Relaxed structures: Pnma NdGaO3(001) on Pm-3m SrTiO3(110)

1 cell of NdGaO3(001) on 2 of SrTiO3(110), with [100] along [1-10]; the film is strained by +1.2% and +0.3% in the plane and −0.6% along its normal. The learned potential PET-MAD placed the film on the substrate, for up to three pairs of terminations. DFT then relaxed up to 6 Å on each side of the interface, with the rest of the substrate held and the rest of the film rigid, and the same atoms of each slab alone.

The interface (14 Ga, 14 Nd, 84 O, 14 Sr and 14 Ti atoms), relaxed in r2SCAN+rVV10:
140
Lattice="0 5.5182 0 -7.804 0 0 0 0 51.2" pbc="T T F"
O -5.85 4.438 6.765
O -1.948 4.438 6.765
O -7.802 2.602 7.671
O -3.9 2.602 7.671
Sr -7.802 0.075 7.847
Sr -3.901 0.075 7.847
Ti -5.852 3.034 7.794
Ti -1.95 3.034 7.794
O -5.852 1.203 9.084
O -1.95 1.203 9.084
O -5.854 3.964 9.344
O -1.952 3.964 9.344
Ti -5.851 0.065 10.571
Ti -1.949 0.065 10.571
Sr -7.803 2.793 10.617
Sr -3.901 2.793 10.617
O -3.902 5.502 10.579
O 0 5.502 10.579
O -5.853 1.38 11.964
O -1.951 1.38 11.964
O -5.853 4.139 11.964
O -1.951 4.139 11.964
Sr -3.902 0 13.343
Sr 0 0 13.343
Ti -5.853 2.759 13.343
O -3.902 2.759 13.343
Ti -1.951 2.759 13.343
O 0 2.759 13.343
O -5.853 1.38 14.723
O -1.951 1.38 14.723
O -5.853 4.139 14.723
O -1.951 4.139 14.723
Ti -5.853 0 16.102
O -3.902 0 16.102
Ti -1.951 0 16.102
O 0 0 16.102
Sr -3.902 2.759 16.102
Sr 0 2.759 16.102
O -5.853 1.38 17.482
O -1.951 1.38 17.482
O -5.853 4.139 17.482
O -1.951 4.139 17.482
Sr -3.902 0 18.862
Sr 0 0 18.862
Ti -5.853 2.759 18.862
O -3.902 2.759 18.862
Ti -1.951 2.759 18.862
O 0 2.759 18.862
O -5.889 4.164 20.215
O -1.915 4.162 20.216
O -5.894 1.405 20.269
O -1.909 1.402 20.267
O -3.901 0.019 21.493
Sr -3.903 2.736 21.593
Sr -0.003 2.772 21.58
Ti -5.838 5.512 21.628
Ti -1.975 5.512 21.628
O -7.803 5.508 21.729
O -5.699 4.073 22.936
O -2.102 4.077 22.941
O -5.73 1.318 23.069
O -2.075 1.323 23.065
O -7.803 2.741 24.134
Sr -0.004 0.086 24.349
Sr -3.905 5.47 24.334
Ti -5.883 2.784 24.39
Ti -1.929 2.781 24.392
O -3.901 2.748 24.681
O -6.112 4.233 25.626
O -1.694 4.226 25.633
O -6.1 1.56 25.906
O -1.701 1.553 25.897
O -3.906 0.101 26.774
Nd -7.8 2.943 27.045
Nd -3.904 2.518 27.144
Ga -5.843 5.495 27.104
Ga -1.964 5.496 27.102
O -0.001 5.405 27.494
O -5.526 3.901 28.248
O -2.282 3.918 28.262
O -2.27 1.176 28.629
O -5.551 1.166 28.651
O -0.002 2.655 29.368
Nd -3.91 5.279 29.713
Ga -1.947 2.747 29.782
Ga -5.857 2.758 29.805
Nd -7.801 0.219 29.858
O -3.898 2.849 30.209
O -6.178 4.359 30.916
O -1.623 4.307 30.972
O -6.175 1.602 31.348
O -1.618 1.553 31.297
O -3.913 0.072 32.092
Nd -0.027 2.926 32.439
Ga -5.842 0.006 32.485
Ga -1.941 0.005 32.485
Nd -3.856 2.603 32.533
O -7.773 5.463 32.875
O -5.536 3.878 33.59
O -2.189 4.071 33.718
O -2.187 1.311 33.946
O -5.536 1.119 34.074
O -7.773 2.709 34.789
Nd -3.855 5.362 35.133
Nd -0.026 0.168 35.226
Ga -5.843 2.765 35.182
Ga -1.94 2.765 35.181
O -3.913 2.827 35.573
O -6.146 4.413 36.283
O -1.692 4.221 36.413
O -1.691 1.46 36.642
O -6.15 1.653 36.773
O -3.913 0.072 37.483
Nd -0.027 2.926 37.83
Ga -5.842 0.006 37.875
Ga -1.941 0.005 37.876
Nd -3.856 2.603 37.923
O -7.773 5.463 38.266
O -5.536 3.878 38.981
O -2.189 4.071 39.108
O -2.215 1.288 39.371
O -5.524 1.159 39.464
O -7.77 2.648 40.299
Nd -7.79 0.171 40.648
Ga -5.807 2.752 40.592
Ga -1.932 2.769 40.625
Nd -3.85 5.444 40.666
O -3.872 2.903 40.984
O -1.628 4.311 41.743
O -6.073 4.353 41.668
O -5.949 1.511 42.229
O -1.797 1.485 42.161
O -3.856 0.122 43.264
Ga -5.895 5.337 43.298
Ga -1.865 5.316 43.341
Nd -3.88 2.715 43.409
Nd -7.787 2.786 43.389
O -7.794 0.265 43.678
O -5.795 3.742 44.295
O -1.968 3.701 44.335

The strained slab of Pnma NdGaO3(001) alone (14 Ga, 14 Nd and 42 O atoms), relaxed in r2SCAN+rVV10:
70
Lattice="0 5.5182 0 -7.804 0 0 0 0 32" pbc="T T F"
O -5.904 1.82 6.985
O -1.878 1.846 6.975
O -3.888 5.245 7.522
Nd -7.788 2.878 7.829
Ga -5.765 0.209 7.944
Ga -2.026 0.223 7.929
Nd -3.891 2.743 7.875
O -0.01 5.387 8.054
O -5.671 4.02 9.015
O -2.132 4.038 9.057
O -2.338 1.204 9.528
O -5.513 1.183 9.564
O -0.002 2.574 10.14
Nd -0.013 0.156 10.577
Ga -5.869 2.779 10.612
Ga -1.941 2.774 10.583
Nd -3.909 5.304 10.564
O -3.903 2.935 10.989
O -6.218 4.359 11.722
O -1.6 4.303 11.785
O -1.633 1.561 12.112
O -6.149 1.625 12.182
O -3.915 0.076 12.906
Ga -5.845 0.01 13.299
Ga -1.943 0.009 13.299
Nd -3.859 2.607 13.347
Nd -0.029 2.93 13.254
O -7.775 5.467 13.69
O -5.538 3.882 14.404
O -2.192 4.075 14.532
O -2.189 1.315 14.76
O -5.539 1.123 14.888
O -7.776 2.713 15.603
Nd -3.858 5.366 15.947
Nd -0.029 0.172 16.04
Ga -5.845 2.769 15.996
Ga -1.943 2.769 15.995
O -3.916 2.831 16.387
O -6.149 4.417 17.097
O -1.695 4.225 17.227
O -1.694 1.464 17.457
O -6.153 1.657 17.587
O -3.915 0.076 18.297
Nd -0.029 2.93 18.644
Ga -5.845 0.01 18.689
Ga -1.943 0.009 18.69
Nd -3.859 2.607 18.738
O -7.775 5.467 19.08
O -5.538 3.882 19.795
O -2.192 4.075 19.923
O -2.218 1.292 20.185
O -5.526 1.163 20.278
O -7.772 2.652 21.113
Ga -5.81 2.756 21.406
Ga -1.934 2.773 21.439
Nd -7.792 0.175 21.462
Nd -3.852 5.448 21.481
O -3.874 2.907 21.798
O -6.076 4.357 22.482
O -1.63 4.315 22.557
O -5.951 1.515 23.043
O -1.8 1.489 22.975
O -3.858 0.126 24.078
Ga -5.897 5.341 24.112
Nd -3.883 2.719 24.224
Nd -7.79 2.79 24.203
Ga -1.867 5.32 24.155
O -7.797 0.269 24.492
O -5.798 3.746 25.109
O -1.97 3.705 25.149

The interface (14 Ga, 14 Nd, 84 O, 14 Sr and 14 Ti atoms), relaxed in r2SCAN+rVV10:
140
Lattice="0 5.5182 0 -7.804 0 0 0 0 51.2" pbc="T T F"
O -5.85 4.438 6.672
O -1.948 4.438 6.672
O -7.802 2.602 7.578
O -3.9 2.602 7.578
Ti -5.852 3.034 7.701
Ti -1.95 3.034 7.701
Sr -7.802 0.075 7.755
Sr -3.901 0.075 7.755
O -5.852 1.203 8.991
O -1.95 1.203 8.991
O -5.854 3.964 9.251
O -1.952 3.964 9.251
Ti -5.851 0.065 10.478
Ti -1.949 0.065 10.478
Sr -7.803 2.793 10.525
Sr -3.901 2.793 10.525
O -3.902 5.502 10.486
O 0 5.502 10.486
O -5.853 1.38 11.871
O -1.951 1.38 11.871
O -5.853 4.139 11.871
O -1.951 4.139 11.871
Sr -3.902 0 13.251
Sr 0 0 13.251
Ti -5.853 2.759 13.251
O -3.902 2.759 13.251
Ti -1.951 2.759 13.251
O 0 2.759 13.251
O -5.853 1.38 14.63
O -1.951 1.38 14.63
O -5.853 4.139 14.63
O -1.951 4.139 14.63
Ti -5.853 0 16.01
O -3.902 0 16.01
Ti -1.951 0 16.01
O 0 0 16.01
Sr -3.902 2.759 16.01
Sr 0 2.759 16.01
O -5.853 1.38 17.389
O -1.951 1.38 17.389
O -5.853 4.139 17.389
O -1.951 4.139 17.389
Sr -3.902 0 18.769
Sr 0 0 18.769
Ti -5.853 2.759 18.769
O -3.902 2.759 18.769
Ti -1.951 2.759 18.769
O 0 2.759 18.769
O -5.817 1.356 20.124
O -1.987 1.353 20.122
O -5.811 4.115 20.175
O -1.992 4.113 20.177
O 0.001 5.498 21.4
Ti -5.875 0.006 21.535
Ti -1.934 0.006 21.535
Sr -3.904 2.746 21.488
Sr 0 2.781 21.501
O -3.901 0.01 21.637
O -6.004 1.44 22.849
O -1.797 1.445 22.844
O -5.976 4.194 22.972
O -1.828 4.199 22.977
O -3.901 2.776 24.041
Sr -0.002 0.047 24.241
Ti -5.829 2.736 24.299
Ti -1.978 2.734 24.297
Sr -3.905 5.431 24.257
O 0.001 2.77 24.589
O -5.596 1.291 25.541
O -2.21 1.284 25.533
O -5.602 3.964 25.804
O -2.198 3.957 25.813
O -0.003 5.416 26.681
Ga -5.866 0.02 27.009
Ga -1.94 0.021 27.012
Nd -3.897 2.574 26.953
Nd -0.001 2.997 27.051
O -3.902 0.112 27.402
O -6.184 1.598 28.17
O -1.622 1.615 28.156
O -6.171 4.34 28.537
O -1.648 4.35 28.559
O -3.902 2.862 29.275
Nd -0.007 0.236 29.62
Ga -5.848 2.769 29.69
Ga -1.954 2.758 29.713
Nd -3.898 5.297 29.766
O -7.799 2.667 30.117
O -2.275 1.157 30.823
O -5.524 1.209 30.88
O -5.519 3.963 31.205
O -2.272 3.914 31.255
O -0.01 5.444 32
Nd -3.928 2.59 32.347
Nd -7.757 2.913 32.44
Ga -5.841 5.511 32.392
Ga -1.939 5.51 32.392
O -3.869 0.053 32.783
O -1.633 1.638 33.498
O -6.09 1.445 33.625
O -6.087 4.205 33.854
O -1.633 4.396 33.982
O -3.87 2.807 34.697
Nd -7.756 0.154 35.041
Ga -5.841 2.751 35.089
Ga -1.94 2.751 35.089
Nd -3.927 5.348 35.134
O -0.01 2.689 35.48
O -2.243 1.103 36.19
O -5.593 1.295 36.32
O -5.592 4.056 36.55
O -2.247 3.863 36.68
O -0.01 5.444 37.39
Nd -3.928 2.59 37.738
Nd -7.757 2.913 37.831
Ga -5.841 5.511 37.783
Ga -1.939 5.51 37.783
O -3.869 0.053 38.174
O -1.633 1.638 38.889
O -6.09 1.445 39.016
O -1.603 4.337 39.3
O -6.124 4.272 39.365
O -3.94 2.861 40.179
Ga -5.823 2.667 40.467
Ga -1.901 2.775 40.487
Nd -3.819 5.414 40.567
Nd -0.04 0.074 40.654
O -7.691 2.723 40.947
O -5.57 1.149 41.723
O -2.162 1.344 41.678
O -2.194 4.132 41.809
O -5.559 3.97 42.614
O -0.102 0.104 43.185
Nd -3.649 2.533 43.349
Ga -5.509 0.12 43.382
Nd -7.533 2.588 43.392
Ga -1.84 5.02 43.43
O -3.552 0.134 43.733
O -5.731 1.593 44.428
O -1.707 3.39 44.372

The strained slab of Pnma NdGaO3(001) alone (14 Ga, 14 Nd and 42 O atoms), relaxed in r2SCAN+rVV10:
70
Lattice="0 5.5182 0 -7.804 0 0 0 0 32" pbc="T T F"
O -5.967 3.95 6.724
O -2.228 2.147 6.831
O -0.357 5.359 7.334
Ga -2.044 0.502 7.734
Nd -4.195 2.958 7.75
Nd -0.258 3.012 7.777
Ga -6.237 5.412 7.762
O -3.761 5.375 8.056
O -6.166 1.582 8.514
O -1.538 1.38 9.307
O -1.612 4.154 9.426
O -6.168 4.377 9.429
O -3.976 2.825 10.088
Nd -3.827 5.325 10.513
Nd -0.045 0.097 10.556
Ga -1.95 2.712 10.598
Ga -5.853 2.786 10.604
O -7.718 2.588 11.017
O -5.501 1.157 11.671
O -2.339 1.196 11.785
O -2.253 3.93 12.11
O -5.516 3.953 12.107
O -0.01 5.438 12.89
Nd -3.928 2.584 13.238
Nd -7.758 2.907 13.331
Ga -5.842 5.504 13.283
Ga -1.94 5.503 13.283
O -3.87 0.046 13.674
O -1.633 1.632 14.388
O -6.09 1.439 14.516
O -6.088 4.198 14.745
O -1.633 4.39 14.872
O -3.87 2.8 15.588
Nd -7.756 0.148 15.931
Ga -5.842 2.744 15.979
Ga -1.94 2.744 15.98
Nd -3.927 5.342 16.024
O -0.011 2.682 16.371
O -2.244 1.096 17.081
O -5.594 1.288 17.211
O -5.592 4.049 17.441
O -2.247 3.857 17.571
O -0.01 5.438 18.281
Nd -3.928 2.584 18.629
Nd -7.758 2.907 18.722
Ga -5.842 5.504 18.674
Ga -1.94 5.503 18.674
O -3.87 0.046 19.065
O -1.633 1.632 19.779
O -6.09 1.439 19.907
O -1.603 4.33 20.191
O -6.125 4.265 20.256
O -3.941 2.854 21.07
Ga -5.824 2.661 21.358
Ga -1.902 2.769 21.377
Nd -0.04 0.067 21.545
Nd -3.82 5.407 21.458
O -7.691 2.717 21.838
O -5.571 1.143 22.614
O -2.163 1.337 22.569
O -2.195 4.126 22.7
O -5.559 3.963 23.505
O -0.103 0.097 24.076
Nd -3.649 2.526 24.24
Ga -5.509 0.113 24.273
Nd -7.534 2.581 24.283
Ga -1.84 5.013 24.321
O -3.552 0.128 24.624
O -5.732 1.586 25.319
O -1.707 3.384 25.263
